Relaxed structures: amorphous Si71La29 oxynitride with 50% N

A learned potential made each cell by melting and quenching, and DFT then relaxed it at 0 K.

A cell of the glass, with its volume free (La11N29O29Si28), relaxed in r2SCAN+rVV10:
97
Lattice="10.7901 0 0 0 10.7901 0 0 0 10.7901" pbc="T T T"
N 1.208 5.907 0.117
Si 0.119 2.128 0.164
O 5.427 1.056 0.257
O 10.261 0.71 0.618
Si 5.678 2.702 0.554
La 7.751 7.571 0.642
O 7.392 2.663 0.695
Si 8.601 3.832 0.654
Si 0.154 7.204 0.746
Si 3.05 8.214 0.99
N 3.579 9.867 1.085
Si 1.621 4.651 1.213
N 0.648 3.222 1.298
O 8.261 9.831 1.423
N 3.186 4.271 1.453
N 1.368 8.293 1.485
O 4.097 7.26 1.674
N 9.707 6.755 1.757
O 3.067 1.41 2.234
N 5.308 3.006 2.204
Si 3.596 2.945 2.386
N 9.08 4.081 2.351
Si 3.548 10.631 2.637
Si 10.685 3.456 2.808
La 5.091 5.596 2.771
O 0.947 4.926 2.902
Si 8.984 5.82 2.931
Si 8.83 9.914 2.954
Si 1.122 8.848 3.114
N 7.408 6.468 3.156
O 10.329 9.332 3.226
N 5.015 0.015 3.497
O 8.84 0.722 3.454
N 2.24 10.013 3.531
La 6.716 2.178 4.031
N 0.214 2.359 4.001
O 3.091 3.239 3.982
O 1.378 7.43 3.951
N 7.659 9.215 3.993
Si 0.81 5.958 4.238
N 9.91 5.895 4.385
Si 5.949 9.729 4.386
Si 7.168 7.573 4.479
Si 9.781 1.441 4.647
O 3.745 5.718 4.584
N 5.568 8.12 4.871
O 6.043 4.164 4.975
La 2.36 1.058 5.153
Si 3.021 4.389 5.195
O 8.732 2.313 5.512
O 6.539 0.065 5.602
N 1.503 5.177 5.632
O 10.261 0.167 5.661
Si 9.554 6.602 5.884
N 8.002 7.225 5.965
O 10.663 7.862 6.142
N 3.777 3.68 6.489
Si 5.481 3.881 6.496
La 4.004 6.973 6.612
La 8.462 9.573 6.663
N 4.168 0.57 6.827
O 6.2 2.382 6.781
N 2.538 9.049 6.86
Si 5.815 0.8 6.959
N 1.118 1.59 7.106
N 9.904 5.506 7.134
Si 0.056 0.347 7.339
Si 0.833 5.446 7.277
Si 1.03 8.386 7.279
La 9.93 3.047 7.561
N 5.88 5.037 7.686
Si 3.619 10.026 7.732
O 4.919 8.832 7.921
N 0.134 9.611 8.026
N 1.415 6.865 8.073
N 6.701 0.053 8.211
O 9.443 0.832 8.166
O 1.108 4.151 8.19
La 7.805 6.089 8.369
La 3.002 2.673 8.616
O 7.552 8.43 8.795
Si 6.202 9.341 8.785
N 3.525 5.505 9.017
Si 5.121 5.086 9.342
N 3.438 10.668 9.313
Si 2.28 6.437 9.564
O 1.235 1.743 9.901
N 5.202 3.512 9.993
O 6.027 6.281 10.052
O 2.779 7.933 10.155
O 9.541 2.916 10.34
La 1.105 10.044 10.293
La 8.088 0.575 10.355
O 10.217 8.105 10.393
O 5.804 9.476 10.372
Si 4.498 10.539 10.609
O 8.287 5.166 10.654

A cell of the glass, with its volume free (La12N30O29Si28), relaxed in r2SCAN+rVV10:
99
Lattice="11.0191 0 0 0 11.0191 0 0 0 11.0191" pbc="T T T"
N 1.899 3.286 0.035
Si 10.214 0.1 0.063
Si 3.607 3.119 0.051
N 10.858 6.803 0.155
Si 5.527 0.676 0.3
O 5.507 6.523 0.327
O 8.148 6.904 0.446
N 7.163 4.38 0.529
O 4.216 1.659 0.643
La 2.691 10.522 0.601
O 5.041 10.219 0.749
N 2.84 6.591 0.898
O 4.245 4.226 1.047
O 6.931 0.947 1.136
Si 4.282 5.82 1.315
Si 9.624 6.501 1.252
O 1.173 8.686 1.526
O 9.542 0.552 1.587
O 9.553 4.804 1.579
O 7.655 9.576 1.785
La 0.333 2.612 2.032
Si 7.991 4.298 1.991
Si 8.006 0.085 2.142
Si 2.416 7.689 2.164
O 3.511 8.895 2.303
O 8.095 2.734 2.456
N 9.558 7.163 2.81
N 4.731 6.249 2.852
La 5.707 8.582 2.906
N 2.351 2.14 3.203
N 7.638 5.051 3.486
O 1.814 7.364 3.66
N 7.94 0.384 3.796
Si 8.292 2.001 3.923
La 10.944 8.772 3.918
Si 8.621 6.394 4.006
O 9.887 2.507 4.147
Si 4.47 5.362 4.201
O 0.921 0.052 4.265
Si 2.322 0.904 4.444
O 0.736 3.997 4.352
O 5.35 3.994 4.37
Si 2.216 3.276 4.516
O 3.03 4.714 4.688
N 7.482 7.525 4.66
Si 6.88 4.27 4.852
O 3.436 10.825 4.872
Si 10.295 3.87 5.084
N 9.693 5.454 5.136
O 5.28 9.159 5.213
N 7.591 2.792 5.261
O 4.768 6.516 5.398
N 2.245 2.098 5.753
Si 6.375 6.883 5.777
O 9.807 9.813 5.892
Si 4.146 9.959 6.123
La 7.392 10.065 6.124
N 6.783 5.263 6.234
La 2.319 6.738 6.313
La 11.012 0.765 6.439
N 10.98 7.601 6.464
N 10.016 3.102 6.647
Si 10.29 6.073 6.69
Si 8.32 2.523 6.809
O 8.526 0.951 7.034
N 5.08 0.049 7.084
O 6.609 7.744 7.15
N 3.084 8.977 7.112
Si 10.348 8.972 7.275
N 0.535 5.107 7.399
La 3.802 2.147 7.692
N 8.915 6.023 7.688
Si 7.498 5.021 7.789
N 0.533 10.041 7.882
N 7.54 3.376 8.021
Si 10.988 3.628 7.994
Si 7.953 7.346 8.117
N 8.832 8.774 8.172
O 1.258 2.403 8.35
O 3.091 6.122 8.371
Si 2.1 9.643 8.467
Si 5.018 10.703 8.771
N 6.939 6.149 9.12
O 5.769 9.263 9.086
N 3.284 10.796 9.179
La 4.219 7.6 9.504
O 4.114 3.327 9.553
N 10.466 3.437 9.62
N 5.945 0.813 9.692
N 1.822 8.605 9.908
Si 0.806 2.43 10.031
La 1.38 5.555 9.973
O 9.007 0.53 10.072
La 7.884 2.5 10.153
La 7.814 9.521 10.373
Si 6.988 5.884 10.842
N 0.575 1.06 11.014
Si 0.449 8.381 11
N 10.235 9.484 10.981

A cell of the glass, with its volume free (La12N30O31Si29), relaxed in r2SCAN+rVV10:
102
Lattice="11.2495 0 0 0 11.2495 0 0 0 11.2495" pbc="T T T"
Si 2.044 4.371 0.007
Si 10.021 7.949 0.008
Si 10.379 3.816 0.203
N 1.241 11.052 0.271
O 5.398 9.619 0.663
O 8.753 7.584 0.91
O 0.048 8.538 0.878
Si 9.388 0.925 1.01
N 10.46 2.271 1.004
O 10.05 10.665 1.023
O 4.883 2.624 1.157
Si 0.35 10.107 1.318
La 2.586 1.418 1.646
O 2.004 3.937 1.59
N 10.643 4.752 1.742
O 7.772 5.348 1.964
N 6.38 0.076 2.242
Si 5.287 10.023 2.272
O 3.68 10.486 2.36
N 9.011 1.122 2.705
Si 10.08 2.566 2.711
Si 0.787 4.17 2.726
Si 9.229 5.185 2.709
N 0.937 10.268 2.867
La 5.857 4.499 3.184
La 7.98 8.139 3.188
N 5.603 8.706 3.193
Si 7.449 0.68 3.375
N 0.418 2.641 3.38
O 9.623 6.528 3.523
Si 2.504 10.197 3.503
N 9.099 3.691 3.582
O 1.469 5.298 3.708
O 3.866 6.466 3.736
O 6.986 2.097 4.132
O 2.596 0.504 4.205
O 6.372 6.53 4.248
Si 5.061 7.552 4.267
La 0.367 7.814 4.35
N 2.632 8.888 4.487
O 7.654 10.771 4.531
Si 2.89 5.458 4.63
La 11.162 0.433 4.687
N 3.91 4.113 4.764
N 10.039 9.495 4.781
Si 8.108 3.133 4.868
O 7.225 4.362 5.328
Si 8.691 10.015 5.626
Si 2.856 0.469 5.907
O 8.966 2.217 5.932
N 4.85 7.964 5.919
Si 3.508 9.03 5.934
O 7.848 8.651 6.041
Si 4.054 3.146 6.115
N 2.197 6.101 6.064
O 10.721 6.406 6.134
N 4.121 10.633 6.19
N 1.325 11.086 6.377
N 2.912 2.036 6.485
Si 0.678 5.529 6.778
O 0.502 3.956 6.91
La 6.117 5.926 6.936
N 8.666 10.986 7.034
N 5.301 3.381 7.103
La 6.119 9.884 7.187
N 2.507 8.62 7.306
Si 8.799 1.392 7.392
Si 2.617 6.911 7.619
La 9.541 7.762 7.747
Si 1.46 9.968 7.664
O 11.234 9.341 7.982
La 1.296 2.337 8.253
N 1.062 6.308 8.301
N 7.545 2.038 8.437
Si 6.227 3.124 8.439
N 3.948 6.283 8.433
O 7.523 7.072 8.483
N 10.043 1.757 8.566
O 6.785 4.587 8.81
N 1.785 11.073 8.929
O 5.563 9.9 9.45
Si 8.797 2.341 9.703
La 10.526 10.844 9.653
O 5.396 2.575 9.805
Si 0.803 5.923 9.916
O 9.49 8.83 10.009
Si 4.025 6.16 10.121
Si 2.49 10.775 10.414
N 8.984 3.857 10.494
N 0.53 4.232 10.462
O 10.688 6.652 10.459
Si 4.738 9.029 10.544
O 3.138 9.253 10.48
O 2.984 3.176 10.633
La 7.374 5.887 10.6
O 4.995 7.448 10.597
N 8.492 1.024 10.841
N 2.358 5.969 10.757
O 3.664 0.535 10.95
La 6.113 0.568 11.027
Si 4.624 3.406 11.003
N 4.951 5.02 11.014

A cell of the glass, with its volume free (La11N29O29Si28), relaxed in r2SCAN+rVV10:
97
Lattice="10.8519 0 0 0 10.8519 0 0 0 10.8519" pbc="T T T"
O 6.972 4.356 0.001
N 2.589 10.021 0.035
Si 1.179 0.083 0.235
N 0.059 3.66 0.16
N 4.809 9.004 0.257
O 8.726 0.421 0.438
O 3.728 5.274 0.688
Si 9.484 9.819 0.727
O 3.972 2.361 0.786
O 9.773 6.323 0.764
O 1.561 1.459 1.014
La 6.389 0.014 1.123
La 8.5 2.975 1.077
Si 8.431 7.071 1.278
Si 3.533 9.464 1.338
La 1.108 6.017 1.363
La 5.427 6.878 1.396
N 0.242 9.993 1.374
Si 0.802 2.824 1.464
N 8.486 8.791 1.69
O 1.788 3.878 2.219
N 2.747 8.228 2.281
O 3.824 10.729 2.347
N 6.445 1.941 2.391
O 10.459 2.36 2.468
N 7.631 6.329 2.629
La 4.142 3.42 2.696
Si 1.032 9.06 2.663
O 0.229 7.709 2.828
N 6.184 9.285 3.187
Si 7.926 9.323 3.256
N 8.425 0.1 3.417
N 4.242 6.012 3.537
Si 7.415 1.455 3.663
Si 3.204 7.394 3.744
Si 3.063 0.213 3.789
O 8.355 2.862 3.931
N 1.624 10.121 3.924
O 2.849 1.789 4.082
Si 7.901 6.596 4.277
La 10.561 0.914 4.419
N 8.416 8.237 4.558
O 1.953 6.941 4.718
Si 5.403 9.399 4.677
O 4.256 10.62 4.893
N 4.286 8.109 4.98
Si 4.791 6.402 5.139
O 6.814 1.263 5.182
Si 8.9 3.661 5.233
N 8.694 5.378 5.29
O 5.135 3.319 5.406
N 6.428 6.314 5.525
N 10.211 2.872 5.851
Si 8.169 9.08 6.041
O 6.474 9.411 5.978
Si 6.254 2.426 6.122
N 1.535 4.5 6.169
Si 2.061 6.072 6.159
O 3.771 5.87 6.32
O 9.149 10.351 6.265
La 3.104 2.712 6.45
Si 7.383 5.312 6.49
La 2.47 9.353 6.533
N 7.603 3.495 6.583
N 1.788 0.64 6.871
Si 0.26 3.777 6.972
N 1.392 7.138 7.312
O 5.57 1.632 7.381
O 8.254 8.13 7.379
N 10.069 4.614 8.138
Si 8.475 3.867 8.2
N 0.824 2.748 8.27
N 7.496 5.341 8.251
La 6.069 8.152 8.354
N 4.393 10.091 8.366
Si 5.588 0.42 8.5
Si 1.521 1.191 8.451
La 9.231 0.239 8.61
O 6.959 10.448 8.705
Si 2.019 6.928 8.85
O 3.207 8.066 8.961
O 3.018 1.594 9.104
O 2.672 5.463 9.093
La 9.688 7.052 9.129
N 8.882 2.666 9.302
Si 10.55 3.362 9.416
O 4.432 3.669 9.356
N 0.567 0.351 9.55
N 5.271 6.22 9.619
Si 3.712 9.413 9.776
O 5.452 1.268 9.907
Si 4.029 5.149 9.932
Si 6.829 5.63 9.891
Si 4.129 2.253 10.089
O 0.991 7.145 10.068
O 9.518 9.178 10.064
N 7.526 7.021 10.616

A cell of the glass, with its volume free (La11N29O29Si28), relaxed in r2SCAN+rVV10:
97
Lattice="10.9621 0 0 0 10.9621 0 0 0 10.9621" pbc="T T T"
Si 8.696 2.204 0.028
O 4.021 6.048 0.004
O 0.281 5.453 0.11
Si 0.648 2.216 0.182
N 10.89 9.943 0.208
O 8.778 0.635 0.518
O 1.769 3.394 0.568
O 6.442 4.486 0.597
O 5.556 8.07 0.724
O 2.942 8.216 0.722
Si 4.221 7.242 1.151
Si 10.113 0.029 1.314
Si 7.965 4.611 1.346
Si 0.941 4.649 1.357
O 8.166 8.788 1.521
N 8.475 2.999 1.56
N 0.015 1.533 1.654
O 5.615 1.802 1.742
La 6.106 10.314 1.665
O 4.058 3.895 2.17
O 2.006 5.538 2.169
O 10.593 7.74 2.309
La 1.595 9.177 2.315
Si 9.876 2.71 2.491
N 10.906 4.069 2.556
N 8.164 5.595 2.649
N 4.21 6.702 2.742
Si 9.312 8.718 2.671
O 3.925 10.548 2.729
N 9.974 10.286 2.836
Si 5.156 2.813 2.875
Si 3.429 5.234 2.974
O 6.21 3.866 3.601
O 6.097 8.816 3.567
Si 7.27 5.056 3.964
La 10.389 6.124 3.958
N 9.638 2.138 4.073
Si 3.792 0.328 4.169
N 4.267 2.057 4.168
La 1.342 2.445 4.165
N 8.78 8.295 4.244
O 1.624 7.759 4.513
Si 7.155 8.058 4.513
N 2.181 0.11 4.625
N 3.321 4.819 4.6
O 6.662 6.439 4.643
La 4.21 7.475 4.939
O 8.336 4.451 5.106
La 9.372 10.808 5.146
O 4.641 10.405 5.298
Si 9.458 3.231 5.379
Si 3.965 3.388 5.382
O 10.898 4.06 5.417
O 7.151 0.366 5.674
O 2.597 2.842 6.085
Si 1.116 7.939 6.075
N 6.548 8.637 6.105
O 0.34 1.036 6.156
Si 6.021 10.29 6.161
Si 1.592 10.897 6.194
O 0.674 9.512 6.265
N 10.79 6.896 6.398
N 5.205 3.687 6.468
N 9.175 2.4 6.827
O 5.442 6.403 6.965
O 2.439 7.588 6.999
La 1.472 4.754 7.131
Si 6.634 7.51 7.435
La 6.859 2.247 7.548
N 2.467 0.188 7.637
Si 10.544 1.712 7.591
Si 5.063 4.907 7.616
Si 9.698 6.476 7.603
N 5.577 10.835 7.765
N 8.179 7.034 7.878
N 0.879 2.693 8.121
O 3.577 5.159 8.325
Si 3.994 0.335 8.404
N 10.192 0.289 8.483
N 10.4 5.322 8.553
Si 2.08 1.665 8.668
N 5.845 8.154 8.793
N 6.107 4.592 8.871
N 3.766 1.908 9.01
La 3.466 7.538 9.235
Si 5.766 9.779 9.175
O 4.161 10.091 9.595
Si 0.118 10.88 9.81
N 7.529 2.578 9.855
Si 7.191 4.225 10.023
Si 10.125 4.702 10.087
N 1.393 1.034 10.169
O 6.808 10.13 10.313
N 10.223 2.988 10.462
La 4.271 3.708 10.643
La 7.618 7.671 10.592
N 8.546 5.164 10.679

A cell of the glass, with its volume free (La12N30O29Si28), relaxed in r2SCAN+rVV10:
99
Lattice="11.0905 0 0 0 11.0905 0 0 0 11.0905" pbc="T T T"
O 7.954 7.373 0.029
Si 8.434 2.165 0.078
Si 10.249 4.57 0.119
O 6.847 2.875 0.193
La 8.81 9.77 0.302
N 4.404 1.724 0.75
O 9.392 3.313 0.712
La 2.625 4.513 0.675
Si 11.036 7.193 0.94
Si 5.056 9.35 0.892
N 8.403 0.826 1.019
N 1.645 6.857 0.987
Si 3.153 0.646 1.129
O 4.477 7.836 1.184
N 10.293 5.685 1.398
N 6.625 9.639 1.505
La 6.508 6.238 1.605
N 10.619 8.727 1.589
N 3.946 10.345 1.885
N 2.009 1.472 2.15
La 6.452 1.087 2.192
O 4.427 5.185 2.401
La 2.347 8.02 2.939
Si 7.082 9.183 3.137
Si 0.638 1.078 3.192
O 10.451 2.043 3.199
Si 10.314 9.156 3.211
O 6.788 7.619 3.341
La 10.188 4.395 3.409
O 7.726 4.449 3.52
N 8.677 9.756 3.491
Si 2.851 1.984 3.641
O 2.785 3.631 3.616
Si 4.239 10.597 3.57
N 0.263 10.555 3.718
N 4.332 1.222 3.797
Si 3.752 4.961 3.842
N 0.049 7.888 4.016
O 5.853 10.171 3.951
O 2.804 6.173 4.339
O 7.066 1.976 4.432
N 3.073 9.893 4.549
N 1.633 1.344 4.666
Si 7.602 3.475 4.804
Si 1.616 10.706 4.927
La 9.107 0.689 5.043
O 4.705 4.679 5.121
O 9.129 3.278 5.374
O 0.133 5.46 5.382
Si 11.079 7.096 5.434
La 5.13 0.873 6.071
O 6.895 4.056 6.197
O 9.65 7.205 6.213
O 1.15 7.612 6.528
N 1.254 10.224 6.505
Si 5.305 4.246 6.598
N 7.596 8.874 6.653
La 2.526 5.685 6.862
N 4.46 2.849 7.048
N 7.397 0.767 7.057
O 10.121 0.609 7.2
La 9.434 4.915 7.274
Si 8.967 8.201 7.328
Si 2.017 8.854 7.279
Si 7.081 10.204 7.438
O 3.333 7.931 7.587
N 5.038 5.46 7.734
N 5.385 10.116 7.719
Si 0.113 10.462 7.831
O 10.132 9.219 7.866
N 10.693 3.167 8.085
O 0.673 5.48 8.211
O 2.234 3.394 8.397
La 5.956 7.733 8.441
Si 10.263 1.657 8.539
Si 3.627 2.548 8.491
N 8.435 7.085 8.475
N 3.375 0.828 8.833
Si 7.495 0.929 8.786
N 1.585 9.534 8.815
Si 0.779 4.006 8.92
O 7.762 10.345 9.033
N 0.347 0.566 9.153
Si 4.855 10.873 9.168
Si 4.717 5.105 9.38
Si 1.926 0.029 9.473
N 5.961 1.107 9.532
N 8.758 1.825 9.457
O 3.219 5.734 9.716
N 4.488 3.442 9.767
O 9.255 5.154 9.994
Si 9.001 6.798 10.02
O 5.745 5.919 10.304
La 2.726 7.955 10.322
N 4.742 9.607 10.306
O 10.473 7.449 10.426
Si 5.417 2.3 10.638
N 0.655 4.041 10.605
O 2.233 10.99 11.069
